Relaxed structures from a DFT study of Sb on B's site in BAs (F-43m)

They can include metastable forms, forms that only their symmetry keeps from distorting, and reference structures, such as a clean host or a free molecule. Many lattices were held, and may come from another functional. Learned potentials proposed many of the starting structures, and made any amorphous part.

A supercell with the defect (108 As, 107 B and 1 Sb atoms), relaxed in r2SCAN:
216
Lattice="0 14.3535 0 -14.3535 0 0 0 0 14.3535" pbc="T T T"
B -9.56 0.001 -0.001
B -7.174 2.394 -0.001
B -14.352 4.793 -0.001
B -4.804 4.804 0.002
B -11.959 7.179 -0.001
B -7.186 7.167 0
B -2.395 7.176 -0.001
B -9.549 9.549 0.002
B -0.003 9.565 0.003
B -7.177 11.958 -0.001
B -4.788 14.35 0.003
Sb -0.152 14.203 0.153
As -8.367 1.198 1.198
As -3.592 1.196 1.198
As -10.725 3.628 1.195
As -5.984 3.59 1.198
As -1.195 3.594 1.195
As -13.156 5.986 1.198
As -8.368 5.986 1.199
As -3.592 5.983 1.197
As -6.006 8.347 1.198
As -10.763 8.369 1.198
As -1.201 8.365 1.201
As -3.661 10.693 1.196
As -13.157 10.761 1.198
As -8.371 10.761 1.197
As -10.759 13.159 1.195
As -5.988 13.153 1.201
As -12.948 1.405 1.369
As -1.687 12.666 1.687
B -11.907 0.006 2.441
B -7.177 0.001 2.395
B -14.347 2.446 2.441
B -9.557 2.398 2.394
B -4.787 2.393 2.392
B -11.956 4.796 2.394
B -7.177 4.786 2.394
B -2.394 4.786 2.394
B -9.567 7.177 2.394
B -4.792 7.17 2.396
B 0.001 7.176 2.395
B -2.402 9.545 2.402
B -11.961 9.566 2.392
B -7.183 9.562 2.396
B -9.567 11.96 2.394
B -4.809 11.952 2.402
B -2.479 0.017 2.479
B -14.336 11.874 2.479
As -10.728 1.2 3.623
As -5.988 1.197 3.597
As -1.198 1.196 3.592
As -13.153 3.625 3.623
As -8.37 3.593 3.593
As -3.589 3.586 3.589
As -10.76 5.984 3.593
As -5.982 5.977 3.591
As -1.197 5.983 3.592
As -13.156 8.365 3.597
As -8.376 8.371 3.591
As -3.596 8.36 3.596
As -10.767 10.765 3.589
As -5.994 10.757 3.596
As -13.157 13.156 3.592
As -8.371 13.156 3.592
As -1.196 10.693 3.661
As -3.661 13.157 3.661
B -4.835 0.009 4.835
B -11.957 2.396 4.792
B -7.178 2.396 4.786
B -2.392 2.393 4.787
B -9.567 4.787 4.784
B -4.785 4.783 4.785
B -0.001 4.804 4.805
B -11.957 7.175 4.785
B -7.177 7.176 4.785
B -2.396 7.171 4.792
B -14.345 9.518 4.835
B -9.57 9.568 4.785
B -4.787 9.567 4.787
B -11.961 11.961 4.787
B -7.183 11.958 4.792
B -2.401 11.952 4.809
B -9.549 14.352 4.805
B -0.003 14.35 4.788
As -13.158 1.195 5.981
As -8.366 1.196 5.99
As -3.597 1.197 5.988
As -10.761 3.592 5.983
As -5.981 3.588 5.981
As -1.198 3.59 5.984
As -13.157 5.988 5.99
As -8.372 5.981 5.982
As -3.591 5.977 5.982
As -1.198 8.347 6.006
As -10.765 8.372 5.981
As -5.983 8.371 5.983
As -13.156 10.757 5.988
As -8.376 10.762 5.982
As -3.596 10.757 5.993
As -10.763 13.155 5.984
As -6.006 13.156 6.006
As -1.201 13.153 5.988
B -11.959 0.001 7.174
B -7.186 0 7.187
B -2.395 0.001 7.177
B -9.565 2.396 7.175
B -4.785 2.396 7.178
B 0.001 2.394 7.174
B -11.958 4.788 7.175
B -7.176 4.786 7.176
B -2.393 4.786 7.177
B -9.568 7.178 7.176
B -4.785 7.176 7.178
B 0 7.167 7.187
B -11.958 9.568 7.179
B -7.177 9.569 7.178
B -2.395 9.562 7.183
B -9.567 11.96 7.177
B -4.792 11.958 7.183
B 0.001 11.958 7.177
As -10.76 1.197 8.366
As -5.989 1.197 8.366
As -1.198 1.198 8.367
As -13.156 3.594 8.366
As -8.372 3.59 8.372
As -3.593 3.594 8.37
As -10.763 5.981 8.372
As -5.982 5.981 8.372
As -1.198 5.986 8.368
As -13.157 8.364 8.366
As -8.372 8.372 8.372
As -3.591 8.371 8.376
As -10.76 10.761 8.37
As -5.982 10.762 8.376
As -1.197 10.761 8.371
As -13.156 13.156 8.367
As -8.368 13.155 8.368
As -3.592 13.156 8.371
B -9.547 0.004 9.547
B -14.349 4.807 9.547
B -0.001 9.549 9.55
B -4.805 14.352 9.55
B -14.352 0.002 9.56
B -11.955 2.398 9.559
B -7.175 2.396 9.566
B -2.394 2.398 9.558
B -9.566 4.787 9.567
B -4.784 4.787 9.567
B -11.958 7.178 9.566
B -7.176 7.178 9.568
B -2.394 7.177 9.568
B -9.567 9.569 9.567
B -4.785 9.568 9.57
B -11.956 11.96 9.558
B -7.177 11.96 9.568
B -2.393 11.96 9.567
As -13.152 1.202 10.747
As -3.623 1.2 10.729
As -1.194 3.628 10.726
As -13.153 10.731 10.729
As -10.726 13.159 10.726
As -8.366 1.197 10.76
As -10.763 3.591 10.763
As -5.983 3.593 10.761
As -13.156 5.988 10.76
As -8.372 5.981 10.763
As -3.593 5.983 10.76
As -10.761 8.37 10.761
As -5.981 8.372 10.765
As -1.198 8.369 10.763
As -8.37 10.761 10.76
As -3.589 10.765 10.767
As -5.984 13.155 10.763
As -1.194 13.159 10.759
B -11.899 0.018 11.899
B -2.44 0.006 11.907
B -14.336 2.455 11.899
B -14.347 11.913 11.908
B -7.174 0.001 11.96
B -9.559 2.398 11.955
B -4.792 2.396 11.958
B -11.955 4.794 11.955
B -7.175 4.788 11.958
B -2.394 4.796 11.956
B -9.565 7.178 11.958
B -4.785 7.175 11.958
B 0.001 7.179 11.96
B -11.958 9.561 11.958
B -7.178 9.568 11.958
B -2.392 9.566 11.961
B -9.557 11.96 11.956
B -4.787 11.961 11.961
As -1.368 1.404 12.949
As -12.95 12.986 12.95
As -10.747 1.202 13.152
As -5.981 1.195 13.158
As -13.152 3.607 13.152
As -8.366 3.594 13.156
As -3.623 3.625 13.153
As -10.76 5.988 13.156
As -5.989 5.988 13.157
As -1.198 5.986 13.156
As -13.158 8.372 13.158
As -8.366 8.364 13.157
As -3.597 8.365 13.156
As -10.729 10.731 13.153
As -5.988 10.757 13.156
As -1.198 10.761 13.157
As -8.367 13.156 13.156
As -3.592 13.156 13.157
B -2.44 2.446 14.347
B -11.898 2.456 14.336
B -9.546 4.807 14.349
B -4.835 9.518 14.345
B -11.908 11.913 14.347
B -2.479 11.874 14.336

A supercell with the defect (108 As, 107 B and 1 Sb atoms, charge +2), relaxed in r2SCAN:
216
Lattice="0 14.3535 0 -14.3535 0 0 0 0 14.3535" pbc="T T T"
B -9.569 0.014 -0.001
B -0.025 0.026 0.005
B -11.965 2.392 0
B -7.172 2.392 0
B -2.392 2.392 0
B -9.569 4.77 0
B -4.759 4.76 0.005
B -7.111 7.111 0.012
B -2.392 7.172 0
Sb -9.573 9.565 0.004
B -4.77 9.569 -0.001
B -0.014 9.569 0
B -12.026 12.027 0.012
B -2.392 11.965 0
As -13.164 1.201 1.198
As -8.369 1.203 1.199
As -3.578 1.206 1.199
As -10.769 3.58 1.2
As -5.976 3.583 1.198
As -1.208 3.577 1.199
As -13.207 5.931 1.204
As -8.372 5.959 1.196
As -3.583 5.975 1.198
As -5.959 8.372 1.196
As -1.204 8.369 1.199
As -13.179 10.765 1.197
As -3.581 10.768 1.2
As -10.766 13.179 1.197
As -5.934 13.205 1.203
As -1.202 13.163 1.198
As -10.992 8.145 1.423
As -8.149 10.988 1.416
B -11.967 0.007 2.398
B -7.17 0.016 2.398
B -2.391 0.004 2.396
B -9.569 2.392 2.396
B -4.78 2.394 2.396
B -0.005 2.391 2.396
B -11.968 4.768 2.399
B -7.17 4.778 2.398
B -2.394 4.78 2.396
B -4.777 7.17 2.398
B -0.017 7.17 2.399
B -2.392 9.569 2.396
B -4.769 11.967 2.398
B -0.007 11.968 2.398
B -9.557 7.11 2.459
B -12.028 9.581 2.459
B -7.111 9.557 2.457
B -9.581 12.027 2.457
As -10.768 1.202 3.595
As -5.974 1.203 3.595
As -1.197 1.196 3.592
As -13.164 3.58 3.597
As -8.372 3.582 3.595
As -3.588 3.587 3.592
As -10.773 5.931 3.637
As -5.979 5.978 3.591
As -1.205 5.973 3.597
As -13.207 8.364 3.638
As -8.373 8.372 3.61
As -3.583 8.371 3.595
As -10.766 10.765 3.612
As -5.933 10.771 3.634
As -1.203 10.767 3.595
As -13.16 13.16 3.591
As -8.367 13.205 3.635
As -3.581 13.163 3.596
B -9.574 0.025 4.809
B -4.781 0.003 4.787
B -0.002 0.002 4.787
B -11.965 2.391 4.789
B -7.173 2.393 4.789
B -2.392 2.392 4.786
B -9.563 4.759 4.81
B -4.783 4.783 4.786
B -0.003 4.781 4.788
B -11.968 7.17 4.801
B -7.17 7.17 4.791
B -2.394 7.173 4.789
B -9.569 9.569 4.799
B -4.76 9.564 4.809
B -0.026 9.574 4.81
B -11.968 11.968 4.792
B -7.171 11.967 4.799
B -2.391 11.965 4.789
As -13.162 1.196 5.982
As -8.371 1.206 5.992
As -3.587 1.197 5.983
As -10.769 3.577 5.991
As -5.978 3.588 5.982
As -1.198 3.586 5.983
As -13.165 5.973 5.989
As -8.371 5.975 5.987
As -3.588 5.977 5.982
As -10.769 8.369 5.988
As -5.976 8.37 5.987
As -1.208 8.369 5.992
As -13.163 10.767 5.987
As -8.37 10.768 5.988
As -3.578 10.767 5.99
As -10.767 13.163 5.987
As -5.974 13.164 5.988
As -1.197 13.161 5.982
B -11.965 0.005 7.176
B -7.172 0.005 7.177
B -2.392 0.002 7.176
B -9.569 2.392 7.177
B -4.782 2.393 7.176
B -0.002 2.392 7.177
B -11.965 4.78 7.178
B -7.172 4.78 7.176
B -2.392 4.783 7.177
B -9.569 7.172 7.177
B -4.78 7.173 7.176
B -0.005 7.173 7.178
B -11.965 9.569 7.177
B -7.172 9.569 7.176
B -2.392 9.57 7.177
B -9.569 11.966 7.176
B -4.779 11.965 7.177
B -0.004 11.965 7.176
As -10.768 1.206 8.362
As -5.977 1.197 8.372
As -1.198 1.197 8.371
As -13.161 3.587 8.373
As -8.371 3.578 8.363
As -3.587 3.586 8.372
As -10.768 5.975 8.368
As -5.974 5.974 8.365
As -1.197 5.977 8.373
As -13.164 8.371 8.368
As -8.37 8.369 8.366
As -3.578 8.37 8.363
As -10.769 10.768 8.367
As -5.975 10.767 8.367
As -1.207 10.767 8.363
As -13.165 13.165 8.365
As -8.371 13.163 8.366
As -3.588 13.161 8.372
B -9.562 0.026 9.543
B -9.574 4.76 9.544
B -4.759 9.575 9.544
B -0.025 9.564 9.544
B -4.781 0.003 9.566
B -0.002 0.003 9.566
B -11.965 2.393 9.564
B -7.172 2.392 9.564
B -2.392 2.393 9.567
B -4.781 4.782 9.566
B -0.002 4.783 9.567
B -11.967 7.17 9.562
B -7.171 7.171 9.554
B -2.391 7.173 9.565
B -9.568 9.569 9.555
B -11.967 11.967 9.554
B -7.169 11.969 9.561
B -2.392 11.966 9.564
As -8.367 5.934 10.718
As -10.766 8.373 10.744
As -5.934 8.366 10.718
As -13.204 10.771 10.717
As -8.373 10.767 10.743
As -10.772 13.204 10.717
As -13.164 1.203 10.758
As -8.37 1.202 10.759
As -3.587 1.197 10.761
As -10.767 3.583 10.76
As -5.973 3.581 10.758
As -1.197 3.587 10.762
As -13.16 5.978 10.763
As -3.581 5.972 10.758
As -1.202 8.37 10.76
As -3.582 10.767 10.759
As -5.978 13.161 10.762
As -1.203 13.164 10.758
B -9.581 7.112 11.896
B -12.026 9.557 11.896
B -7.111 9.585 11.895
B -9.553 12.027 11.895
B -11.967 0.015 11.955
B -7.169 0.009 11.953
B -2.393 0.005 11.957
B -9.569 2.392 11.957
B -4.779 2.392 11.957
B -0.004 2.393 11.957
B -11.967 4.778 11.955
B -7.171 4.77 11.955
B -2.391 4.78 11.957
B -4.769 7.171 11.955
B -0.007 7.17 11.955
B -2.392 9.569 11.957
B -4.776 11.969 11.954
B -0.015 11.967 11.955
As -8.149 8.153 12.935
As -10.984 10.988 12.933
As -10.768 1.202 13.155
As -5.975 1.202 13.156
As -1.206 1.206 13.155
As -13.163 3.582 13.156
As -8.37 3.581 13.155
As -3.578 3.578 13.155
As -5.934 5.934 13.15
As -10.766 5.959 13.158
As -1.202 5.975 13.156
As -13.179 8.372 13.158
As -3.582 8.369 13.155
As -5.958 10.767 13.155
As -1.203 10.768 13.155
As -13.205 13.205 13.151
As -8.371 13.18 13.156
As -3.582 13.163 13.155
B -4.759 0.026 14.347
B -0.026 4.759 14.348
B -12.028 7.11 14.342
B -7.111 12.027 14.338
